Relaxed point defects in ZrAg2O4 (I41/a)

Each is one defect in a periodic cell, named by the atoms that it adds and removes. Nearby atoms may have rearranged, and its site needn't be the most stable one. Unless it was free, the lattice is the bulk crystal's, which may come from another functional.

One O vacancy (Ag32O63Zr16), relaxed in r2SCAN:
111
Lattice="0 11.6624 0 11.6624 0 0 -5.8312 -5.8312 -9.7716" pbc="T T T"
Ag -0.063 0 -9.765
Ag -0.055 2.929 -9.743
Ag -0.014 5.844 -9.74
O 3.811 0.437 -9.274
O 3.827 -5.391 -9.162
O 1.972 -3.357 -9.18
O -3.895 2.496 -9.182
O -2.002 -5.379 -9.119
O -3.903 -3.44 -9.109
O -2.026 0.461 -9.111
O 1.885 2.418 -9.053
Zr 2.939 -1.473 -8.595
Zr -2.925 4.369 -8.559
Zr 2.913 4.372 -8.585
Zr -2.958 -1.47 -8.51
O 4.817 -2.382 -7.99
O 4.836 3.455 -8.011
O 6.828 5.391 -7.961
O -0.996 -2.378 -7.924
O 1.008 -0.412 -7.946
O -1.054 3.456 -7.94
O 1.021 5.257 -7.937
O 6.924 -0.536 -7.837
Ag 1.47 -4.368 -7.369
Ag 4.363 -4.379 -7.352
Ag 4.39 1.454 -7.407
Ag -1.502 1.459 -7.291
Ag 1.442 1.469 -7.302
Ag 7.266 1.479 -7.341
Ag -4.368 7.274 -7.343
Ag -1.456 7.31 -7.261
O -3.967 -2.518 -6.762
O 1.888 -2.344 -6.767
O -1.923 -0.555 -6.682
O 3.954 -0.519 -6.747
O 1.906 3.36 -6.687
O -3.941 3.484 -6.75
O -1.9 5.317 -6.673
O 3.935 5.27 -6.737
Zr -0.013 -1.439 -6.09
Zr 5.881 -1.432 -6.129
Zr -0.008 4.402 -6.078
Zr 5.837 4.369 -6.129
O 0.963 0.515 -5.566
O 4.886 2.472 -5.557
O 1.023 6.279 -5.551
O 6.824 6.337 -5.58
O 4.916 8.299 -5.557
O 6.794 0.483 -5.485
O -0.925 2.5 -5.505
O -0.907 8.326 -5.398
Ag 2.954 -2.87 -4.941
Ag 2.935 0.025 -4.908
Ag 2.922 2.927 -4.858
Ag -2.91 2.954 -4.894
Ag 2.985 5.832 -4.9
Ag -2.889 -0.014 -4.847
Ag -2.871 5.865 -4.838
Ag 8.793 8.764 -4.645
O 1.008 -2.407 -4.296
O -0.845 -0.425 -4.284
O 4.903 -0.42 -4.275
O 0.938 3.382 -4.25
O 6.752 3.364 -4.307
O -0.843 5.425 -4.279
O 4.979 5.406 -4.296
O 6.718 -2.439 -4.247
Zr 5.842 1.466 -3.675
Zr 0.128 7.317 -3.746
Zr 5.817 7.346 -3.681
Zr -0.055 1.503 -3.625
O 1.912 0.536 -3.077
O 7.718 0.516 -3.055
O 9.714 2.316 -3.119
O 3.942 2.404 -3.071
O 1.961 6.345 -3.093
O 7.668 6.4 -3.074
O 3.918 8.248 -3.098
Ag 7.285 4.366 -2.49
O -1.469 7.292 -2.464
Ag -1.488 10.06 -2.522
Ag 1.439 -1.437 -2.437
Ag 4.372 -1.437 -2.447
Ag 1.432 4.394 -2.422
Ag 4.375 4.384 -2.43
Ag 10.228 4.572 -2.365
Ag 7.296 10.204 -2.421
O 6.82 2.399 -1.851
O 1.038 8.203 -1.863
O 4.819 0.541 -1.812
O -0.998 0.639 -1.792
O 1.039 2.405 -1.813
O 4.783 6.381 -1.828
O 6.792 8.235 -1.777
Zr 8.774 1.462 -1.265
Zr 2.917 1.439 -1.23
Zr 8.621 7.243 -1.18
Zr 2.889 7.283 -1.214
O 3.792 3.334 -0.597
O 9.653 3.392 -0.64
O 7.723 5.316 -0.639
O 2.005 5.395 -0.613
O 3.824 9.206 -0.629
O 9.531 9.154 -0.617
O 1.988 11.215 -0.623
O 7.791 11.229 -0.615
Ag -0.043 5.834 -0.159
Ag 11.597 8.727 -0.081
Ag 11.637 -0.006 -0.039
Ag 5.81 2.912 -0.005
Ag 11.642 2.938 -0.028
